Relaxed surfaces of VTiO4 (C2/m)

Miller indices refer to the conventional cell with roughly a = 12.2 Å, b = 3.7 Å, c = 6.5 Å, beta = 107.0°. A slab's termination, or an adsorbate's site, needn't be the most stable one. Unless it was free, the lattice is the bulk crystal's, which may come from another functional.

A (001) slab (32 O, 8 Ti and 8 V atoms, net moment 8 μB), relaxed in r2SCAN+U with the first 14 atoms held:
48
Lattice="1.8265 6.1446 0 -7.3061 0 0 0 0 25.5309" pbc="T T F"
O -0.057 1.144 6.099
O -3.586 0.977 6.237
O -0.026 4.773 6.214
O -3.661 5.052 6.334
O -1.939 3.247 6.363
O -5.398 3.261 6.394
V -0.025 2.776 6.59
V -3.663 2.739 6.68
Ti -5.49 5.358 6.699
Ti -1.851 5.365 6.681
O -0.018 2.679 8.391
O -5.557 5.518 8.399
O -3.667 2.597 8.461
O -1.814 5.44 8.512
Ti -3.669 2.722 10.226
Ti -0.004 2.802 10.15
V -1.803 5.233 10.243
O 0.051 4.834 10.332
O -3.739 4.875 10.305
V -5.45 5.34 10.316
O -1.839 3.26 10.57
O -3.631 0.941 10.735
O -0.042 0.993 10.705
O -5.492 3.135 10.651
O -1.847 5.165 12.342
O -5.498 5.183 12.364
O -3.665 2.986 12.486
O -0.019 2.971 12.536
V -3.662 0.844 12.775
V -0.021 0.886 12.774
O -5.467 1.298 12.826
O -1.871 1.312 12.82
Ti -5.494 3.375 12.804
Ti -1.848 3.382 12.964
O -3.639 0.664 14.748
O -0.043 0.721 14.736
O -1.87 3.541 14.716
O -5.474 3.579 14.667
Ti -3.678 0.824 16.434
Ti -0.003 0.873 16.414
V -5.491 3.453 16.355
V -1.847 3.406 16.514
O 0.089 2.934 16.646
O -3.774 2.941 16.676
O -5.488 1.206 16.859
O -1.846 1.436 16.929
O -5.528 5.039 16.908
O -1.799 5.021 17.046

A (001) slab with O added as an adsorbate (33 O, 8 Ti and 8 V atoms, net moment 6 μB), relaxed in r2SCAN+U with the first 14 atoms held:
49
Lattice="1.8265 6.1446 0 -7.3061 0 0 0 0 25.5309" pbc="T T F"
O -0.057 1.144 6.099
O -3.586 0.977 6.237
O -0.026 4.773 6.214
O -3.661 5.052 6.334
O -1.939 3.247 6.363
O -5.398 3.261 6.394
V -0.025 2.776 6.59
V -3.663 2.739 6.68
Ti -5.49 5.358 6.699
Ti -1.851 5.365 6.681
O -0.018 2.679 8.391
O -5.557 5.518 8.399
O -3.667 2.597 8.461
O -1.814 5.44 8.512
Ti -3.678 2.73 10.225
Ti -0.001 2.784 10.158
V -1.786 5.238 10.237
O -3.739 4.888 10.312
V -5.443 5.362 10.307
O 0.045 4.855 10.359
O -0.063 0.994 10.63
O -1.847 3.279 10.581
O -5.486 3.176 10.656
O -3.634 0.945 10.751
O -1.852 5.177 12.361
O -5.481 5.259 12.385
O -0.018 2.847 12.499
O -3.662 2.943 12.534
V -3.58 0.82 12.797
O -5.487 1.284 12.778
O -1.841 1.266 12.767
Ti -5.498 3.318 12.842
Ti -1.826 3.372 12.942
V 0.039 0.815 12.978
O -3.637 0.649 14.641
O -0.024 0.661 14.553
O -5.632 3.556 14.605
O -1.73 3.504 14.663
Ti -3.67 0.875 16.389
O -3.743 2.995 16.42
V -5.505 3.398 16.357
V -1.806 3.413 16.494
O -5.403 1.327 16.844
O 0.072 2.935 16.758
O -1.934 1.474 16.937
O -5.492 4.962 16.888
O -1.826 5.054 16.934
Ti -0.004 0.901 17.296
O 0.026 0.887 18.9

A (001) slab with O added as an adsorbate (33 O, 8 Ti and 8 V atoms, net moment 6 μB), relaxed in r2SCAN+U with the first 14 atoms held:
49
Lattice="1.8265 6.1446 0 -7.3061 0 0 0 0 25.5309" pbc="T T F"
O -0.057 1.144 6.099
O -3.586 0.977 6.237
O -0.026 4.773 6.214
O -3.661 5.052 6.334
O -1.939 3.247 6.363
O -5.398 3.261 6.394
V -0.025 2.776 6.59
V -3.663 2.739 6.68
Ti -5.49 5.358 6.699
Ti -1.851 5.365 6.681
O -0.018 2.679 8.391
O -5.557 5.518 8.399
O -3.667 2.597 8.461
O -1.814 5.44 8.512
Ti -3.693 2.738 10.227
Ti 0.018 2.768 10.157
V -1.776 5.263 10.218
O -3.732 4.892 10.308
O 0.034 4.849 10.353
V -5.446 5.352 10.353
O -5.491 3.163 10.616
O -3.588 0.955 10.742
O -0.083 0.993 10.67
O -1.839 3.29 10.652
O -5.511 5.193 12.384
O -1.866 5.234 12.369
O -0.009 2.87 12.536
O -3.678 2.951 12.482
O -5.411 1.252 12.718
V -3.738 0.757 12.838
O -1.921 1.335 12.828
Ti -1.846 3.252 12.802
Ti -5.503 3.417 12.92
V -0.021 0.872 13.054
O -3.697 0.643 14.558
O 0.048 0.712 14.643
O -1.763 3.679 14.595
O -5.54 3.468 14.677
V -1.848 3.537 16.297
Ti -3.624 0.845 16.402
O -3.476 2.838 16.518
V -5.537 3.301 16.509
O -1.935 0.794 16.8
O -0.268 2.918 16.759
O -2.068 5.081 16.863
O -5.429 1.436 16.97
O -5.402 4.828 17.137
Ti -0.037 0.776 17.324
O -0.121 0.933 18.917

A (001) slab with O added as an adsorbate (33 O, 8 Ti and 8 V atoms, net moment 6 μB), relaxed in r2SCAN+U with the first 14 atoms held:
49
Lattice="1.8265 6.1446 0 -7.3061 0 0 0 0 25.5309" pbc="T T F"
O -0.057 1.144 6.099
O -3.586 0.977 6.237
O -0.026 4.773 6.214
O -3.661 5.052 6.334
O -1.939 3.247 6.363
O -5.398 3.261 6.394
V -0.025 2.776 6.59
V -3.663 2.739 6.68
Ti -5.49 5.358 6.699
Ti -1.851 5.365 6.681
O -0.018 2.679 8.391
O -5.557 5.518 8.399
O -3.667 2.597 8.461
O -1.814 5.44 8.512
Ti -3.698 2.754 10.216
Ti 0.018 2.784 10.158
V -1.78 5.273 10.247
O -3.739 4.889 10.306
V -5.448 5.367 10.314
O 0.042 4.87 10.351
O -0.065 1.002 10.628
O -5.488 3.184 10.624
O -1.846 3.287 10.62
O -3.62 0.971 10.772
O -1.88 5.198 12.324
O -5.476 5.239 12.406
O -3.666 2.895 12.525
O -0.02 2.945 12.501
V -3.673 0.904 12.833
O -5.558 1.314 12.768
O -1.776 1.317 12.794
Ti -1.818 3.401 12.773
Ti -5.526 3.325 12.95
V -0.028 0.782 13.024
O 0.013 0.614 14.605
O -3.684 0.759 14.558
O -1.749 3.664 14.61
O -5.577 3.488 14.689
V -1.851 3.565 16.306
Ti -3.628 0.905 16.401
O -3.5 2.896 16.535
V -5.552 3.347 16.531
O -1.938 0.859 16.811
O -0.265 2.952 16.792
O -2.057 5.126 16.834
O -5.442 1.472 16.976
O -5.421 4.881 17.141
Ti -0.046 0.833 17.359
O -0.124 0.971 18.954

A (001) slab with O added as an adsorbate (33 O, 8 Ti and 8 V atoms, net moment 6 μB), relaxed in r2SCAN+U with the first 14 atoms held:
49
Lattice="1.8265 6.1446 0 -7.3061 0 0 0 0 25.5309" pbc="T T F"
O -0.057 1.144 6.099
O -3.586 0.977 6.237
O -0.026 4.773 6.214
O -3.661 5.052 6.334
O -1.939 3.247 6.363
O -5.398 3.261 6.394
V -0.025 2.776 6.59
V -3.663 2.739 6.68
Ti -5.49 5.358 6.699
Ti -1.851 5.365 6.681
O -0.018 2.679 8.391
O -5.557 5.518 8.399
O -3.667 2.597 8.461
O -1.814 5.44 8.512
Ti -3.698 2.74 10.217
Ti 0.015 2.775 10.162
V -1.79 5.262 10.245
O -3.743 4.869 10.315
V -5.454 5.362 10.303
O 0.044 4.854 10.35
O -0.069 0.989 10.623
O -5.49 3.154 10.622
O -1.849 3.269 10.614
O -3.629 0.953 10.778
O -1.881 5.173 12.331
O -5.481 5.219 12.398
O -3.667 2.875 12.527
O -0.023 2.936 12.478
V -3.668 0.88 12.839
O -5.567 1.288 12.767
O -1.775 1.291 12.784
Ti -1.818 3.377 12.783
Ti -5.531 3.31 12.929
V -0.025 0.756 13.021
O -0.001 0.597 14.606
O -3.686 0.742 14.57
O -1.728 3.571 14.623
O -5.585 3.481 14.664
V -1.827 3.481 16.32
Ti -3.651 0.9 16.407
O -3.548 2.948 16.505
V -5.532 3.372 16.502
O -1.941 1.134 16.831
O -0.182 2.951 16.77
O -1.928 5.091 16.798
O -5.413 1.46 16.963
O -5.445 4.926 17.079
Ti -0.036 0.855 17.333
O -0.084 0.948 18.933

A (001) slab with O2H added as an adsorbate (1 H, 34 O, 8 Ti and 8 V atoms, net moment 7 μB), relaxed in r2SCAN+U with the first 14 atoms held:
51
Lattice="1.8265 6.1446 0 -7.3061 0 0 0 0 25.5309" pbc="T T F"
O -0.057 1.144 6.099
O -3.586 0.977 6.237
O -0.026 4.773 6.214
O -3.661 5.052 6.334
O -1.939 3.247 6.363
O -5.398 3.261 6.394
V -0.025 2.776 6.59
V -3.663 2.739 6.68
Ti -5.49 5.358 6.699
Ti -1.851 5.365 6.681
O -0.018 2.679 8.391
O -5.557 5.518 8.399
O -3.667 2.597 8.461
O -1.814 5.44 8.512
Ti -0.004 2.783 10.147
Ti -3.664 2.752 10.221
V -1.77 5.237 10.243
O 0.055 4.846 10.33
O -3.741 4.888 10.297
V -5.44 5.385 10.336
O -1.832 3.271 10.574
O -3.614 0.956 10.74
O -0.058 1.013 10.691
O -5.491 3.159 10.669
O -1.819 5.171 12.32
O -5.519 5.239 12.388
O -3.67 3.01 12.462
O -0.007 2.894 12.573
V -3.702 0.837 12.735
Ti -5.484 3.442 12.736
O -5.421 1.266 12.798
O -1.902 1.343 12.816
Ti -1.85 3.364 12.941
V -0.04 0.938 13.076
O -5.494 3.535 14.611
O -3.619 0.671 14.688
O -0.034 0.779 14.713
O -1.837 3.596 14.685
V -5.471 3.457 16.291
Ti -3.645 0.89 16.37
V -1.813 3.484 16.478
O -3.74 2.993 16.601
O 0.092 2.967 16.671
O -5.452 1.316 16.784
O -5.492 5.061 16.775
Ti 0.012 0.927 16.873
O -1.851 1.507 16.863
O -1.798 5.104 16.993
O -0.175 0.882 18.728
O -6.394 0.089 19.239
H -5.832 0.777 19.626

A (001) slab with O2H added as an adsorbate (1 H, 34 O, 8 Ti and 8 V atoms, net moment 7 μB), relaxed in r2SCAN+U with the first 14 atoms held:
51
Lattice="1.8265 6.1446 0 -7.3061 0 0 0 0 25.5309" pbc="T T F"
O -0.057 1.144 6.099
O -3.586 0.977 6.237
O -0.026 4.773 6.214
O -3.661 5.052 6.334
O -1.939 3.247 6.363
O -5.398 3.261 6.394
V -0.025 2.776 6.59
V -3.663 2.739 6.68
Ti -5.49 5.358 6.699
Ti -1.851 5.365 6.681
O -0.018 2.679 8.391
O -5.557 5.518 8.399
O -3.667 2.597 8.461
O -1.814 5.44 8.512
Ti 0.019 2.77 10.149
Ti -3.693 2.764 10.217
V -1.769 5.248 10.236
O 0.048 4.844 10.334
O -3.739 4.885 10.301
V -5.449 5.369 10.36
O -5.494 3.162 10.647
O -1.832 3.265 10.624
O -3.599 0.962 10.732
O -0.072 1.006 10.69
O -1.83 5.182 12.309
O -5.524 5.232 12.397
O -3.674 3.001 12.471
O -0.013 2.884 12.584
V -3.727 0.849 12.714
O -5.436 1.272 12.766
Ti -1.849 3.348 12.787
O -1.905 1.351 12.858
Ti -5.494 3.446 12.884
V -0.037 0.915 13.104
O -3.704 0.665 14.647
O -1.824 3.727 14.622
O 0.036 0.714 14.729
O -5.507 3.515 14.66
Ti -3.672 0.867 16.331
V -1.857 3.571 16.301
V -5.531 3.344 16.444
O -3.481 2.869 16.579
O -0.23 2.948 16.685
O -1.855 0.881 16.795
O -5.49 1.475 16.834
Ti -0.08 0.767 16.938
O -2.013 5.114 16.907
O -5.389 4.927 17.033
O -0.137 0.899 18.79
O -6.192 0.461 19.349
H -4.664 5.826 19.838

A (001) slab with O2H added as an adsorbate (1 H, 34 O, 8 Ti and 8 V atoms, net moment 7 μB), relaxed in r2SCAN+U with the first 14 atoms held:
51
Lattice="1.8265 6.1446 0 -7.3061 0 0 0 0 25.5309" pbc="T T F"
O -0.057 1.144 6.099
O -3.586 0.977 6.237
O -0.026 4.773 6.214
O -3.661 5.052 6.334
O -1.939 3.247 6.363
O -5.398 3.261 6.394
V -0.025 2.776 6.59
V -3.663 2.739 6.68
Ti -5.49 5.358 6.699
Ti -1.851 5.365 6.681
O -0.018 2.679 8.391
O -5.557 5.518 8.399
O -3.667 2.597 8.461
O -1.814 5.44 8.512
Ti -0.006 2.782 10.147
Ti -3.666 2.741 10.223
V -1.774 5.23 10.242
O 0.054 4.84 10.33
O -3.743 4.884 10.298
V -5.441 5.382 10.336
O -1.835 3.265 10.571
O -3.619 0.948 10.745
O -0.054 1.011 10.699
O -5.493 3.154 10.67
O -1.819 5.163 12.325
O -5.524 5.236 12.383
O -3.673 3.005 12.46
O -0.008 2.888 12.583
V -3.704 0.826 12.742
Ti -5.484 3.441 12.736
O -5.42 1.256 12.814
O -1.902 1.341 12.806
Ti -1.854 3.356 12.949
V -0.046 0.932 13.069
O -5.478 3.545 14.606
O -3.583 0.658 14.694
O -0.057 0.759 14.709
O -1.856 3.576 14.696
V -5.472 3.452 16.285
Ti -3.648 0.881 16.377
V -1.828 3.481 16.494
O -3.745 2.989 16.624
O -5.462 1.307 16.699
O 0.085 2.973 16.66
Ti 0.007 0.947 16.829
O -5.492 5.048 16.773
O -1.854 1.505 16.898
O -1.799 5.102 17.004
O -0.041 0.809 18.687
O -6.161 0.206 19.216
H -4.729 5.702 19.816

A (001) slab with O2H added as an adsorbate (1 H, 34 O, 8 Ti and 8 V atoms, net moment 7 μB), relaxed in r2SCAN+U with the first 14 atoms held:
51
Lattice="1.8265 6.1446 0 -7.3061 0 0 0 0 25.5309" pbc="T T F"
O -0.057 1.144 6.099
O -3.586 0.977 6.237
O -0.026 4.773 6.214
O -3.661 5.052 6.334
O -1.939 3.247 6.363
O -5.398 3.261 6.394
V -0.025 2.776 6.59
V -3.663 2.739 6.68
Ti -5.49 5.358 6.699
Ti -1.851 5.365 6.681
O -0.018 2.679 8.391
O -5.557 5.518 8.399
O -3.667 2.597 8.461
O -1.814 5.44 8.512
Ti 0.018 2.768 10.149
Ti -3.692 2.766 10.216
V -1.766 5.247 10.237
O 0.047 4.842 10.333
O -3.738 4.885 10.301
V -5.447 5.368 10.358
O -5.494 3.164 10.648
O -1.832 3.265 10.623
O -3.594 0.962 10.73
O -0.078 1.004 10.687
O -1.83 5.182 12.307
O -5.525 5.231 12.401
O -3.675 3.001 12.467
O -0.016 2.883 12.58
V -3.731 0.848 12.708
O -5.438 1.271 12.751
Ti -1.85 3.347 12.791
O -1.906 1.352 12.871
Ti -5.496 3.443 12.879
V -0.036 0.914 13.107
O -3.732 0.661 14.64
O -1.827 3.737 14.622
O 0.054 0.725 14.733
O -5.513 3.494 14.658
Ti -3.668 0.864 16.321
V -1.862 3.577 16.301
V -5.558 3.327 16.441
O -3.479 2.863 16.58
O -1.85 0.86 16.749
O -0.24 2.949 16.69
O -5.49 1.475 16.877
O -2.026 5.119 16.909
Ti -0.083 0.722 16.964
O -5.418 4.912 17.031
O -0.227 0.954 18.805
O -6.353 0.277 19.279
H -5.807 1.026 19.559

A (001) slab with O2H added as an adsorbate (1 H, 34 O, 8 Ti and 8 V atoms, net moment 7 μB), relaxed in r2SCAN+U with the first 14 atoms held:
51
Lattice="1.8265 6.1446 0 -7.3061 0 0 0 0 25.5309" pbc="T T F"
O -0.057 1.144 6.099
O -3.586 0.977 6.237
O -0.026 4.773 6.214
O -3.661 5.052 6.334
O -1.939 3.247 6.363
O -5.398 3.261 6.394
V -0.025 2.776 6.59
V -3.663 2.739 6.68
Ti -5.49 5.358 6.699
Ti -1.851 5.365 6.681
O -0.018 2.679 8.391
O -5.557 5.518 8.399
O -3.667 2.597 8.461
O -1.814 5.44 8.512
Ti -0.031 2.75 10.143
Ti -3.661 2.779 10.203
O 0.017 4.817 10.347
O -3.718 4.866 10.292
V -1.725 5.296 10.305
V -5.413 5.354 10.311
O -1.844 3.226 10.597
O -3.653 0.917 10.743
O -0.055 0.973 10.666
O -5.501 3.157 10.651
O -5.525 5.213 12.393
O -1.801 5.151 12.39
O -3.686 2.982 12.468
O -0.014 2.85 12.568
Ti -5.499 3.421 12.727
V -3.718 0.809 12.778
O -5.435 1.236 12.793
O -1.914 1.305 12.825
Ti -1.859 3.332 12.933
V -0.049 0.906 13.101
O -5.516 3.487 14.61
O -3.658 0.65 14.705
O -0.033 0.764 14.738
O -1.84 3.548 14.687
V -5.5 3.406 16.286
Ti -3.649 0.863 16.39
V -1.826 3.45 16.474
O -3.754 2.98 16.601
O 0.068 2.922 16.68
O -5.458 1.332 16.835
O -5.556 5.022 16.766
Ti 0.012 0.855 16.925
O -1.871 1.474 16.851
O -1.819 5.08 16.998
O -0.327 0.935 18.759
O -6.501 0.074 19.011
H -5.821 0.711 19.281

A (001) slab with O2H added as an adsorbate (1 H, 34 O, 8 Ti and 8 V atoms, net moment 7 μB), relaxed in r2SCAN+U with the first 14 atoms held:
51
Lattice="1.8265 6.1446 0 -7.3061 0 0 0 0 25.5309" pbc="T T F"
O -0.057 1.144 6.099
O -3.586 0.977 6.237
O -0.026 4.773 6.214
O -3.661 5.052 6.334
O -1.939 3.247 6.363
O -5.398 3.261 6.394
V -0.025 2.776 6.59
V -3.663 2.739 6.68
Ti -5.49 5.358 6.699
Ti -1.851 5.365 6.681
O -0.018 2.679 8.391
O -5.557 5.518 8.399
O -3.667 2.597 8.461
O -1.814 5.44 8.512
Ti -0.007 2.777 10.149
Ti -3.67 2.738 10.224
V -1.787 5.233 10.239
O 0.056 4.834 10.33
O -3.746 4.874 10.302
V -5.451 5.38 10.333
O -1.835 3.26 10.573
O -3.625 0.943 10.748
O -0.053 1.007 10.703
O -5.497 3.135 10.664
O -1.823 5.156 12.326
O -5.523 5.224 12.377
O -3.671 3.009 12.458
O -0.012 2.883 12.581
Ti -5.486 3.425 12.743
V -3.695 0.813 12.755
O -5.419 1.265 12.808
O -1.909 1.331 12.802
Ti -1.858 3.352 12.938
V -0.037 0.915 13.062
O -5.471 3.542 14.609
O -3.596 0.641 14.698
O -0.054 0.739 14.701
O -1.867 3.562 14.689
V -5.478 3.447 16.291
Ti -3.652 0.849 16.385
V -1.838 3.457 16.48
O -3.754 2.976 16.632
O 0.086 2.968 16.64
O -5.465 1.28 16.724
Ti 0.008 0.923 16.821
O -5.501 5.042 16.783
O -1.858 1.481 16.878
O -1.794 5.077 17.004
O -0.065 0.814 18.682
O -6.194 0.247 19.265
H -4.771 5.823 19.934

A (001) slab with O2H added as an adsorbate (1 H, 34 O, 8 Ti and 8 V atoms, net moment 7 μB), relaxed in r2SCAN+U with the first 14 atoms held:
51
Lattice="1.8265 6.1446 0 -7.3061 0 0 0 0 25.5309" pbc="T T F"
O -0.057 1.144 6.099
O -3.586 0.977 6.237
O -0.026 4.773 6.214
O -3.661 5.052 6.334
O -1.939 3.247 6.363
O -5.398 3.261 6.394
V -0.025 2.776 6.59
V -3.663 2.739 6.68
Ti -5.49 5.358 6.699
Ti -1.851 5.365 6.681
O -0.018 2.679 8.391
O -5.557 5.518 8.399
O -3.667 2.597 8.461
O -1.814 5.44 8.512
Ti -3.668 2.74 10.222
Ti -0.008 2.774 10.15
V -1.783 5.233 10.239
O 0.057 4.833 10.332
O -3.747 4.874 10.304
V -5.45 5.381 10.333
O -1.836 3.259 10.574
O -3.618 0.945 10.744
O -0.061 1.005 10.694
O -5.496 3.135 10.667
O -1.824 5.156 12.321
O -5.523 5.224 12.391
O -3.672 3.007 12.464
O -0.013 2.88 12.575
V -3.698 0.814 12.745
Ti -5.488 3.424 12.735
O -5.423 1.262 12.794
O -1.91 1.326 12.821
Ti -1.855 3.351 12.935
V -0.034 0.916 13.089
O -5.494 3.503 14.616
O -3.638 0.633 14.687
O -0.029 0.769 14.727
O -1.845 3.575 14.684
V -5.487 3.417 16.291
Ti -3.634 0.847 16.37
V -1.821 3.447 16.471
O -3.745 2.98 16.618
O 0.089 2.943 16.675
O -5.447 1.313 16.802
O -1.853 1.466 16.819
O -5.538 5.033 16.775
Ti 0.028 0.855 16.902
O -1.793 5.077 16.997
O -0.319 0.946 18.736
O -6.49 0.105 19.043
H -5.836 0.755 19.344

A (001) slab (32 O, 8 Ti and 8 V atoms, net moment 8 μB), relaxed in r2SCAN+U with the first 14 atoms held:
48
Lattice="1.8265 6.1446 0 -7.3061 0 0 0 0 25.5309" pbc="T T F"
O -0.057 1.144 6.099
O -3.586 0.977 6.237
O -0.026 4.773 6.214
O -3.661 5.052 6.334
O -1.939 3.247 6.363
O -5.398 3.261 6.394
V -0.025 2.776 6.59
V -3.663 2.739 6.68
Ti -5.49 5.358 6.699
Ti -1.851 5.365 6.681
O -0.018 2.679 8.391
O -5.557 5.518 8.399
O -3.667 2.597 8.461
O -1.814 5.44 8.512
Ti 0.008 2.81 10.149
Ti -3.678 2.741 10.225
V -1.801 5.229 10.233
O 0.05 4.838 10.32
O -3.736 4.887 10.303
V -5.452 5.35 10.341
O -5.491 3.156 10.62
O -1.838 3.268 10.564
O -3.629 0.942 10.746
O -0.035 1.008 10.75
O -5.531 5.232 12.34
O -1.822 5.165 12.337
O -0.019 2.909 12.526
O -3.67 3.019 12.465
V -3.712 0.821 12.741
O -5.424 1.288 12.784
O -1.906 1.339 12.772
V -0.058 0.945 12.851
Ti -5.481 3.434 12.864
Ti -1.866 3.366 12.951
O -0.039 0.739 14.573
O -5.479 3.572 14.626
O -3.605 0.635 14.683
O -1.852 3.504 14.71
Ti -3.67 0.807 16.379
Ti -0.003 0.803 16.402
V -5.495 3.424 16.411
V -1.831 3.393 16.511
O -5.499 1.122 16.746
O -3.762 2.907 16.7
O 0.084 2.924 16.725
O -5.571 5.19 16.844
O -1.828 1.396 16.87
O -1.799 5.025 17.001
